Relaxed structures from a DFT study of the C54 TiSi2(001) / rock-salt TiN(001) junction

They can include metastable forms and reference structures, such as a clean host or a free molecule. Learned potentials proposed many of the starting structures, and made any amorphous part.

The stack (N75Si70Ti110), relaxed in r2SCAN under constraints:
255
Lattice="12.4549 0 0 6.0339 10.9172 0 0 0 33" pbc="T T F"
Ti 6.227 0 6.505
Si 8.921 0.524 6.5
Si 11.513 1.035 6.5
Ti 1.752 1.56 6.505
Si 4.445 2.084 6.5
Si 7.038 2.595 6.5
Ti 9.731 3.119 6.505
Si 12.424 3.643 6.5
Si 2.562 4.155 6.5
Ti 5.255 4.679 6.505
Si 7.948 5.203 6.5
Si 10.541 5.714 6.5
Ti 13.234 6.238 6.505
Si 15.927 6.763 6.5
Si 6.065 7.274 6.5
Ti 8.758 7.798 6.505
Si 11.451 8.322 6.5
Si 14.044 8.833 6.5
Ti 16.737 9.358 6.505
Si 6.975 9.882 6.5
Si 9.568 10.393 6.5
Ti 0 0 8.627
Si 2.693 0.524 8.632
Si 5.286 1.035 8.632
Ti 7.979 1.56 8.627
Si 10.672 2.084 8.632
Si 13.265 2.595 8.632
Ti 3.503 3.119 8.627
Si 6.196 3.643 8.632
Si 8.789 4.155 8.632
Ti 11.482 4.679 8.627
Si 14.175 5.203 8.632
Si 4.313 5.714 8.632
Ti 7.006 6.238 8.627
Si 9.7 6.763 8.632
Si 12.292 7.274 8.632
Ti 14.986 7.798 8.627
Si 5.224 8.322 8.632
Si 7.817 8.833 8.632
Ti 10.51 9.358 8.627
Si 13.203 9.882 8.632
Si 15.796 10.393 8.632
Si 10.995 3.392 10.725
Si 7.52 0.246 10.777
Ti 10.238 0.757 10.827
Si 12.959 1.271 10.779
Si 3.082 1.783 10.763
Ti 5.747 2.352 10.822
Si 8.46 2.844 10.785
Ti 13.703 3.894 10.771
Si 3.93 4.415 10.8
Si 6.515 4.97 10.776
Ti 9.226 5.457 10.757
Si 11.933 6.004 10.752
Si 14.513 6.462 10.805
Ti 4.755 7.021 10.801
Si 7.419 7.584 10.792
Si 10.004 8.097 10.784
Ti 12.75 8.581 10.779
Si 15.47 9.081 10.822
Ti 8.272 10.138 10.801
Si 10.93 10.738 10.768
Si 5.59 9.595 10.866
Si 11.601 9.558 12.747
Ti 11.958 2.412 12.776
Si 2.145 2.688 12.783
Si 8.491 6.685 12.779
Si 6.809 1.364 12.913
Si 4.867 3.47 12.923
Ti 7.458 3.946 12.865
Si 10.043 4.304 12.878
Si 12.662 4.962 12.93
Si 5.572 5.935 12.904
Ti 11.019 7.031 12.861
Si 13.663 7.513 12.919
Ti 14.481 10.149 12.932
Si 1.279 0.289 13.004
Si 9.327 1.798 12.954
Ti 15.39 5.354 13.008
Si 16.274 7.963 13.018
Ti 3.963 0.795 13.067
Ti 6.537 8.533 13.071
Si 17.186 10.561 13.068
Si 9.091 9.244 13.155
Si 7.247 6.103 14.624
Si 12.16 10.829 14.71
Si 3.584 2.915 14.832
Si 10.749 5.428 14.832
Si 12.868 1.768 14.943
Si 10.509 2.561 14.877
Si 6.605 2.764 14.943
Si 13.79 3.975 14.892
Si 11.581 8.4 14.872
Si 14.123 8.731 14.991
Si 15.845 6.618 15.096
Ti 5.353 4.771 15.344
Ti 12.994 6.383 15.282
Ti 9.191 7.538 15.335
Ti 16.644 9.063 15.306
Ti 8.336 1.082 15.414
Ti 8.71 4.209 15.508
Ti 7.454 10.427 15.502
Si 9.967 10.078 15.695
Si 6.565 8.095 15.807
Si 10.931 0.459 15.898
N 5.754 4.902 17.447
N 12.569 6.392 17.437
N 8.056 1.248 17.499
Ti 6.839 3.041 17.484
N 8.764 4.217 17.495
Ti 10.713 5.337 17.48
Ti 7.632 5.997 17.46
Ti 4.692 6.757 17.479
N 9.539 7.162 17.454
Ti 14.415 7.506 17.521
N 16.228 8.624 17.534
N 10.376 10.036 17.539
Ti 6.19 0.213 17.579
Ti 3.243 0.999 17.617
Ti 12.862 1.72 17.623
N 5.054 1.971 17.614
Ti 9.912 2.43 17.593
N 2.164 2.74 17.647
N 11.73 3.508 17.643
Ti 3.928 3.775 17.635
Ti 13.566 4.535 17.617
Ti 11.506 8.2 17.578
N 13.268 9.299 17.642
Ti 15.051 10.291 17.65
N 7.416 10.763 17.562
N 10.967 0.609 17.698
N 15.381 5.612 17.663
N 6.6 7.82 17.656
Ti 8.467 8.951 17.654
Ti 5.587 9.685 17.704
Ti 8.019 1.301 19.604
N 6.934 3.119 19.633
Ti 8.77 4.218 19.568
Ti 5.85 4.929 19.568
N 10.632 5.312 19.623
N 7.706 6.014 19.619
Ti 12.498 6.393 19.602
Ti 9.556 7.112 19.571
N 11.417 8.201 19.645
N 6.17 0.202 19.655
Ti 10.933 0.589 19.721
N 3.242 0.924 19.673
N 12.781 1.671 19.7
Ti 5.113 2.022 19.685
N 9.849 2.407 19.672
Ti 2.163 2.757 19.723
Ti 11.681 3.494 19.681
N 4.021 3.837 19.687
N 13.553 4.576 19.694
Ti 15.413 5.67 19.687
N 4.792 6.736 19.66
N 14.335 7.473 19.665
Ti 6.637 7.816 19.692
Ti 16.194 8.556 19.651
N 8.498 8.928 19.702
Ti 13.256 9.294 19.703
N 5.571 9.662 19.734
Ti 10.36 10.021 19.674
N 15.114 10.392 19.691
Ti 7.426 10.744 19.657
Ti 6.164 0.207 21.783
N 10.922 0.572 21.799
Ti 3.24 0.92 21.793
N 8.005 1.298 21.766
Ti 12.783 1.666 21.807
N 5.093 2.019 21.788
Ti 9.839 2.404 21.786
N 2.173 2.75 21.807
Ti 6.942 3.12 21.787
N 11.702 3.486 21.791
Ti 4.027 3.837 21.784
N 8.784 4.212 21.753
Ti 13.549 4.582 21.789
N 5.869 4.93 21.752
Ti 10.625 5.307 21.783
N 15.402 5.659 21.791
Ti 7.723 6.01 21.789
N 12.482 6.389 21.763
Ti 4.794 6.738 21.811
N 9.565 7.111 21.753
Ti 14.331 7.478 21.802
N 6.646 7.831 21.781
Ti 11.417 8.198 21.757
N 16.182 8.567 21.778
Ti 8.509 8.927 21.776
N 13.26 9.296 21.795
Ti 5.58 9.66 21.798
N 10.349 10.024 21.777
Ti 15.101 10.39 21.788
N 7.43 10.755 21.788
N 6.159 0.201 23.894
Ti 10.927 0.565 23.894
N 3.24 0.929 23.894
Ti 8.008 1.293 23.894
N 12.776 1.657 23.894
Ti 5.089 2.021 23.894
N 9.857 2.384 23.894
Ti 2.17 2.748 23.894
N 6.938 3.112 23.894
Ti 11.706 3.476 23.894
N 4.019 3.84 23.894
Ti 8.787 4.204 23.894
N 13.555 4.568 23.894
Ti 5.868 4.932 23.894
N 10.636 5.296 23.894
Ti 15.403 5.66 23.894
N 7.716 6.024 23.894
Ti 12.484 6.387 23.894
N 4.797 6.751 23.894
Ti 9.565 7.115 23.894
N 14.333 7.479 23.894
Ti 6.646 7.843 23.894
N 11.414 8.207 23.894
Ti 16.182 8.571 23.894
N 8.495 8.935 23.894
Ti 13.263 9.299 23.894
N 5.576 9.663 23.894
Ti 10.344 10.027 23.894
N 15.112 10.39 23.894
Ti 7.425 10.754 23.894
Ti 6.159 0.201 26.005
N 10.927 0.565 26.005
Ti 3.24 0.929 26.005
N 8.008 1.293 26.005
Ti 12.776 1.657 26.005
N 5.089 2.021 26.005
Ti 9.857 2.384 26.005
N 2.17 2.748 26.005
Ti 6.938 3.112 26.005
N 11.706 3.476 26.005
Ti 4.019 3.84 26.005
N 8.787 4.204 26.005
Ti 13.555 4.568 26.005
N 5.868 4.932 26.005
Ti 10.636 5.296 26.005
N 15.403 5.66 26.005
Ti 7.716 6.024 26.005
N 12.484 6.387 26.005
Ti 4.797 6.751 26.005
N 9.565 7.115 26.005
Ti 14.333 7.479 26.005
N 6.646 7.843 26.005
Ti 11.414 8.207 26.005
N 16.182 8.571 26.005
Ti 8.495 8.935 26.005
N 13.263 9.299 26.005
Ti 5.576 9.663 26.005
N 10.344 10.027 26.005
Ti 15.112 10.39 26.005
N 7.425 10.754 26.005

The stack (N75Si70Ti110), relaxed in r2SCAN under constraints:
255
Lattice="12.4549 0 0 6.0339 10.9172 0 0 0 33" pbc="T T F"
Ti 6.227 0 6.505
Si 8.921 0.524 6.5
Si 11.513 1.035 6.5
Ti 1.752 1.56 6.505
Si 4.445 2.084 6.5
Si 7.038 2.595 6.5
Ti 9.731 3.119 6.505
Si 12.424 3.643 6.5
Si 2.562 4.155 6.5
Ti 5.255 4.679 6.505
Si 7.948 5.203 6.5
Si 10.541 5.714 6.5
Ti 13.234 6.238 6.505
Si 15.927 6.763 6.5
Si 6.065 7.274 6.5
Ti 8.758 7.798 6.505
Si 11.451 8.322 6.5
Si 14.044 8.833 6.5
Ti 16.737 9.358 6.505
Si 6.975 9.882 6.5
Si 9.568 10.393 6.5
Ti 0 0 8.627
Si 2.693 0.524 8.632
Si 5.286 1.035 8.632
Ti 7.979 1.56 8.627
Si 10.672 2.084 8.632
Si 13.265 2.595 8.632
Ti 3.503 3.119 8.627
Si 6.196 3.643 8.632
Si 8.789 4.155 8.632
Ti 11.482 4.679 8.627
Si 14.175 5.203 8.632
Si 4.313 5.714 8.632
Ti 7.006 6.238 8.627
Si 9.7 6.763 8.632
Si 12.292 7.274 8.632
Ti 14.986 7.798 8.627
Si 5.224 8.322 8.632
Si 7.817 8.833 8.632
Ti 10.51 9.358 8.627
Si 13.203 9.882 8.632
Si 15.796 10.393 8.632
Si 10.075 8.014 10.736
Si 7.547 0.231 10.769
Ti 10.233 0.781 10.812
Si 12.911 1.315 10.775
Si 3.04 1.823 10.759
Ti 5.746 2.335 10.766
Si 8.461 2.845 10.758
Si 10.998 3.395 10.807
Ti 13.708 3.891 10.787
Si 3.924 4.457 10.76
Si 6.521 4.955 10.753
Ti 9.24 5.452 10.806
Si 11.938 5.979 10.796
Si 14.498 6.519 10.811
Ti 4.764 7.036 10.809
Si 7.475 7.556 10.779
Ti 12.761 8.565 10.811
Si 15.479 9.092 10.802
Si 5.568 9.623 10.826
Ti 8.269 10.147 10.761
Si 11.008 10.637 10.761
Si 9.352 9.167 12.743
Si 4.782 3.426 12.83
Ti 7.446 3.867 12.826
Si 1.358 0.326 12.898
Ti 4.012 0.78 12.855
Si 6.675 1.244 12.871
Ti 11.967 2.367 12.909
Si 2.187 2.817 12.934
Si 12.837 4.976 12.886
Ti 15.448 5.445 12.929
Si 5.718 6.002 12.923
Si 8.294 6.433 12.938
Ti 10.983 7.034 12.925
Ti 14.512 10.138 12.922
Si 9.264 1.821 12.956
Si 10.051 4.452 13.047
Si 16.279 8.071 13.012
Ti 6.552 8.565 12.965
Si 11.818 9.581 12.975
Si 17.205 10.724 13.018
Si 13.685 7.566 13.068
Si 8.618 8.051 14.727
Si 4.483 2.228 14.841
Si 11.708 4.087 14.806
Si 6.955 2.515 14.875
Si 9.617 10.319 14.927
Si 8.914 0.529 15.034
Si 2.433 4.045 14.977
Si 7.777 5.101 14.958
Si 6.904 10.108 14.958
Ti 6.06 0.077 15.15
Si 11.582 1.231 15.111
Ti 5.289 4.617 15.051
Si 5.631 7.235 15.107
Si 11.696 8.209 15.112
Si 15.729 6.638 15.17
Si 14.106 9.024 15.204
Ti 2.07 1.452 15.301
Ti 9.447 3.046 15.336
Ti 13.191 6.038 15.298
Ti 16.823 9.529 15.28
Ti 10.038 6.047 15.504
Ti 0.533 0.373 17.404
N 5.475 0.754 17.428
Ti 10.188 1.081 17.352
N 2.435 1.539 17.405
N 9.182 3.005 17.434
Ti 7.313 1.844 17.495
Ti 4.362 2.689 17.519
Ti 13.911 3.463 17.503
N 6.151 3.777 17.488
Ti 11.08 4.123 17.536
Ti 7.965 4.854 17.539
N 12.886 5.301 17.497
N 9.926 5.955 17.506
N 17.209 10.152 17.486
N 12.078 2.332 17.608
N 3.306 4.472 17.634
Ti 8.799 7.792 17.629
Ti 5.896 8.407 17.625
N 7.744 9.524 17.642
Ti 12.572 9.84 17.638
Ti 9.655 10.629 17.555
N 8.334 0.066 17.704
Ti 5.108 5.648 17.667
Ti 14.744 6.297 17.709
N 6.995 6.661 17.667
Ti 11.779 7.105 17.671
N 16.501 7.381 17.729
N 13.615 8.074 17.705
N 10.655 8.85 17.681
Ti 15.36 9.156 17.699
Ti 2.456 1.547 19.531
Ti 9.145 2.989 19.529
N 0.644 0.462 19.624
Ti 5.437 0.825 19.596
N 10.197 1.191 19.633
N 7.274 1.923 19.622
Ti 12.035 2.276 19.594
N 4.351 2.629 19.621
N 13.893 3.368 19.642
Ti 6.209 3.733 19.618
N 10.974 4.101 19.636
N 8.061 4.814 19.642
Ti 12.828 5.182 19.64
Ti 9.9 5.91 19.609
Ti 17.296 10.313 19.623
Ti 8.347 0.127 19.702
Ti 3.294 4.433 19.691
N 5.139 5.545 19.708
N 14.669 6.274 19.743
Ti 6.996 6.652 19.709
N 11.739 7.003 19.719
N 8.826 7.739 19.688
N 5.903 8.476 19.699
Ti 10.656 8.833 19.704
N 15.448 9.202 19.738
Ti 7.748 9.573 19.68
N 12.523 9.934 19.71
N 9.6 10.669 19.652
Ti 16.517 7.379 19.756
Ti 13.581 8.101 19.75
N 9.122 3.004 21.749
N 8.342 0.108 21.802
Ti 0.655 0.471 21.804
N 5.423 0.831 21.766
Ti 10.198 1.206 21.819
N 2.499 1.553 21.753
Ti 7.268 1.928 21.775
N 12.038 2.281 21.764
Ti 4.351 2.631 21.756
Ti 13.887 3.354 21.79
N 6.202 3.729 21.769
Ti 10.963 4.093 21.78
N 3.282 4.451 21.8
Ti 8.062 4.811 21.78
N 12.816 5.183 21.777
Ti 5.143 5.541 21.801
N 9.895 5.913 21.775
Ti 14.665 6.27 21.808
N 6.983 6.641 21.808
Ti 11.735 6.999 21.802
N 16.518 7.375 21.831
Ti 8.826 7.733 21.8
N 13.591 8.102 21.829
Ti 5.908 8.476 21.807
N 10.672 8.84 21.807
Ti 15.446 9.208 21.811
N 7.757 9.567 21.792
Ti 12.512 9.936 21.809
N 17.295 10.297 21.77
Ti 9.601 10.673 21.777
Ti 8.34 0.097 23.903
N 0.653 0.461 23.903
Ti 5.421 0.824 23.903
N 10.188 1.188 23.903
Ti 2.501 1.552 23.903
N 7.269 1.916 23.903
Ti 12.037 2.28 23.903
N 4.35 2.644 23.903
Ti 9.118 3.008 23.903
N 13.886 3.372 23.903
Ti 6.199 3.736 23.903
N 10.967 4.1 23.903
Ti 3.28 4.464 23.903
N 8.048 4.827 23.903
Ti 12.816 5.191 23.903
N 5.129 5.555 23.903
Ti 9.897 5.919 23.903
N 14.665 6.283 23.903
Ti 6.978 6.647 23.903
N 11.746 7.011 23.903
Ti 16.514 7.375 23.903
N 8.827 7.739 23.903
Ti 13.595 8.103 23.903
N 5.908 8.467 23.903
Ti 10.676 8.83 23.903
N 15.444 9.194 23.903
Ti 7.757 9.558 23.903
N 12.525 9.922 23.903
Ti 17.293 10.286 23.903
N 9.606 10.65 23.903
N 8.34 0.097 26.014
Ti 0.653 0.461 26.014
N 5.421 0.824 26.014
Ti 10.188 1.188 26.014
N 2.501 1.552 26.014
Ti 7.269 1.916 26.014
N 12.037 2.28 26.014
Ti 4.35 2.644 26.014
N 9.118 3.008 26.014
Ti 13.886 3.372 26.014
N 6.199 3.736 26.014
Ti 10.967 4.1 26.014
N 3.28 4.464 26.014
Ti 8.048 4.827 26.014
N 12.816 5.191 26.014
Ti 5.129 5.555 26.014
N 9.897 5.919 26.014
Ti 14.665 6.283 26.014
N 6.978 6.647 26.014
Ti 11.746 7.011 26.014
N 16.514 7.375 26.014
Ti 8.827 7.739 26.014
N 13.595 8.103 26.014
Ti 5.908 8.467 26.014
N 10.676 8.83 26.014
Ti 15.444 9.194 26.014
N 7.757 9.558 26.014
Ti 12.525 9.922 26.014
N 17.293 10.286 26.014
Ti 9.606 10.65 26.014

The stack (N75Si68Ti109), relaxed in r2SCAN under constraints:
252
Lattice="12.4549 0 0 6.0339 10.9172 0 0 0 33" pbc="T T F"
Ti 6.227 0 6.505
Si 8.921 0.524 6.5
Si 11.513 1.035 6.5
Ti 1.752 1.56 6.505
Si 4.445 2.084 6.5
Si 7.038 2.595 6.5
Ti 9.731 3.119 6.505
Si 12.424 3.643 6.5
Si 2.562 4.155 6.5
Ti 5.255 4.679 6.505
Si 7.948 5.203 6.5
Si 10.541 5.714 6.5
Ti 13.234 6.238 6.505
Si 15.927 6.763 6.5
Si 6.065 7.274 6.5
Ti 8.758 7.798 6.505
Si 11.451 8.322 6.5
Si 14.044 8.833 6.5
Ti 16.737 9.358 6.505
Si 6.975 9.882 6.5
Si 9.568 10.393 6.5
Ti 0 0 8.627
Si 2.693 0.524 8.632
Si 5.286 1.035 8.632
Ti 7.979 1.56 8.627
Si 10.672 2.084 8.632
Si 13.265 2.595 8.632
Ti 3.503 3.119 8.627
Si 6.196 3.643 8.632
Si 8.789 4.155 8.632
Ti 11.482 4.679 8.627
Si 14.175 5.203 8.632
Si 4.313 5.714 8.632
Ti 7.006 6.238 8.627
Si 9.7 6.763 8.632
Si 12.292 7.274 8.632
Ti 14.986 7.798 8.627
Si 5.224 8.322 8.632
Si 7.817 8.833 8.632
Ti 10.51 9.358 8.627
Si 13.203 9.882 8.632
Si 15.796 10.393 8.632
Si 11.031 3.363 10.749
Ti 9.239 5.452 10.736
Si 11.946 5.989 10.731
Si 10.047 8.064 10.734
Si 7.531 0.268 10.798
Ti 10.242 0.758 10.839
Si 12.928 1.293 10.775
Si 3.053 1.809 10.787
Ti 5.757 2.341 10.833
Si 8.463 2.839 10.802
Ti 13.717 3.888 10.787
Si 3.927 4.423 10.803
Si 6.519 4.964 10.78
Si 14.518 6.477 10.816
Ti 4.751 7.041 10.793
Si 7.443 7.568 10.803
Ti 12.737 8.591 10.768
Si 15.457 9.092 10.798
Ti 8.264 10.148 10.807
Si 10.932 10.709 10.76
Si 5.572 9.621 10.87
Si 10.066 4.316 12.83
Si 8.516 6.544 12.812
Ti 11.048 7.051 12.812
Si 11.848 9.796 12.832
Si 9.272 1.762 12.938
Ti 11.978 2.353 12.916
Si 2.073 2.666 12.896
Si 4.862 3.449 12.915
Ti 7.449 3.919 12.883
Si 12.688 4.983 12.888
Si 5.525 5.949 12.868
Si 13.682 7.555 12.88
Si 9.328 9.075 12.917
Ti 14.514 10.136 12.941
Si 1.219 0.273 12.972
Ti 3.934 0.804 13.01
Si 6.677 1.187 13.028
Ti 15.376 5.339 13.022
Si 16.225 7.991 12.996
Ti 6.592 8.55 13.047
Si 17.242 10.621 13.11
Si 7.096 6.309 14.609
Si 10.399 2.732 14.825
Si 3.511 2.973 14.821
Si 13.431 3.867 14.83
Si 10.723 5.51 14.775
Si 11.473 8.604 14.771
Si 8.339 10.043 14.825
Si 6.306 2.692 14.898
Si 15.784 6.659 15.076
Ti 12.978 6.486 15.184
Ti 9.202 7.585 15.223
Ti 8.237 1.241 15.321
Ti 5.295 4.854 15.287
Ti 16.304 9.179 15.265
Ti 8.586 4.389 15.409
Si 6.422 8.47 15.621
Si 13.505 9.624 15.56
Si 10.842 0.623 15.657
Ti 7.554 6.219 17.332
N 12.505 6.598 17.31
N 9.451 7.395 17.31
Ti 11.345 8.453 17.332
N 7.992 1.471 17.42
Ti 6.775 3.219 17.398
N 8.679 4.427 17.383
N 5.689 5.09 17.351
Ti 10.655 5.539 17.36
Ti 4.628 6.949 17.4
Ti 14.354 7.656 17.433
N 6.556 8.101 17.402
N 16.151 8.836 17.426
N 1.312 0.131 17.498
Ti 6.024 0.413 17.463
Ti 3.167 1.162 17.53
Ti 12.765 1.915 17.542
N 4.977 2.171 17.533
Ti 9.843 2.635 17.478
N 2.082 2.924 17.535
N 11.654 3.7 17.52
Ti 3.849 3.957 17.542
Ti 13.483 4.699 17.496
N 15.304 5.8 17.534
Ti 8.481 9.322 17.472
N 13.224 9.496 17.455
Ti 5.544 9.985 17.544
N 10.291 10.288 17.468
N 10.882 0.827 17.556
Ti 15.088 10.592 17.554
Ti 8.694 4.447 19.447
Ti 5.789 5.142 19.447
Ti 9.49 7.34 19.418
N 6.106 0.409 19.526
Ti 7.944 1.525 19.497
N 6.864 3.33 19.531
N 10.556 5.534 19.495
N 7.634 6.245 19.488
Ti 12.418 6.612 19.459
N 4.734 6.957 19.527
N 14.266 7.688 19.538
Ti 6.584 8.052 19.492
N 11.348 8.414 19.499
Ti 16.131 8.771 19.514
N 8.434 9.154 19.545
Ti 13.2 9.506 19.534
Ti 1.334 0.041 19.587
Ti 10.866 0.799 19.594
N 3.177 1.143 19.566
N 12.706 1.888 19.573
Ti 5.041 2.229 19.582
N 9.78 2.624 19.558
Ti 2.087 2.978 19.61
Ti 11.6 3.722 19.567
N 3.953 4.048 19.578
N 13.475 4.791 19.574
Ti 15.345 5.878 19.564
N 5.514 9.881 19.59
Ti 10.291 10.217 19.559
N 15.048 10.607 19.587
N 7.936 1.512 21.645
N 8.714 4.433 21.631
N 5.801 5.15 21.631
N 12.41 6.608 21.633
N 9.495 7.332 21.619
N 6.581 8.053 21.632
Ti 8.437 9.14 21.641
N 13.19 9.508 21.646
N 1.324 0.054 21.683
Ti 6.096 0.413 21.661
N 10.855 0.789 21.676
Ti 3.169 1.137 21.672
Ti 12.712 1.882 21.68
N 5.023 2.234 21.676
Ti 9.775 2.622 21.669
N 2.101 2.966 21.692
Ti 6.874 3.343 21.672
N 11.63 3.704 21.669
Ti 3.952 4.055 21.664
Ti 13.472 4.795 21.662
Ti 10.554 5.532 21.653
N 15.332 5.876 21.668
Ti 7.653 6.239 21.661
Ti 4.736 6.962 21.67
Ti 14.258 7.693 21.668
Ti 11.344 8.411 21.661
N 16.115 8.782 21.65
Ti 5.514 9.872 21.671
N 10.281 10.238 21.664
Ti 15.038 10.603 21.67
Ti 1.321 0.055 23.77
N 6.089 0.418 23.77
Ti 10.857 0.782 23.77
N 3.17 1.146 23.77
Ti 7.938 1.51 23.77
N 12.706 1.874 23.77
Ti 5.019 2.238 23.77
N 9.787 2.602 23.77
Ti 2.1 2.966 23.77
N 6.868 3.33 23.77
Ti 11.636 3.694 23.77
N 3.949 4.058 23.77
Ti 8.717 4.421 23.77
N 13.485 4.785 23.77
Ti 5.798 5.149 23.77
N 10.566 5.513 23.77
Ti 15.333 5.877 23.77
N 7.646 6.241 23.77
Ti 12.414 6.605 23.77
N 4.727 6.969 23.77
Ti 9.495 7.333 23.77
N 14.263 7.697 23.77
Ti 6.576 8.061 23.77
N 11.344 8.424 23.77
Ti 16.112 8.788 23.77
N 8.425 9.152 23.77
Ti 13.193 9.516 23.77
N 5.506 9.88 23.77
Ti 10.274 10.244 23.77
N 15.042 10.608 23.77
N 1.321 0.055 25.881
Ti 6.089 0.418 25.881
N 10.857 0.782 25.881
Ti 3.17 1.146 25.881
N 7.938 1.51 25.881
Ti 12.706 1.874 25.881
N 5.019 2.238 25.881
Ti 9.787 2.602 25.881
N 2.1 2.966 25.881
Ti 6.868 3.33 25.881
N 11.636 3.694 25.881
Ti 3.949 4.058 25.881
N 8.717 4.421 25.881
Ti 13.485 4.785 25.881
N 5.798 5.149 25.881
Ti 10.566 5.513 25.881
N 15.333 5.877 25.881
Ti 7.646 6.241 25.881
N 12.414 6.605 25.881
Ti 4.727 6.969 25.881
N 9.495 7.333 25.881
Ti 14.263 7.697 25.881
N 6.576 8.061 25.881
Ti 11.344 8.424 25.881
N 16.112 8.788 25.881
Ti 8.425 9.152 25.881
N 13.193 9.516 25.881
Ti 5.506 9.88 25.881
N 10.274 10.244 25.881
Ti 15.042 10.608 25.881
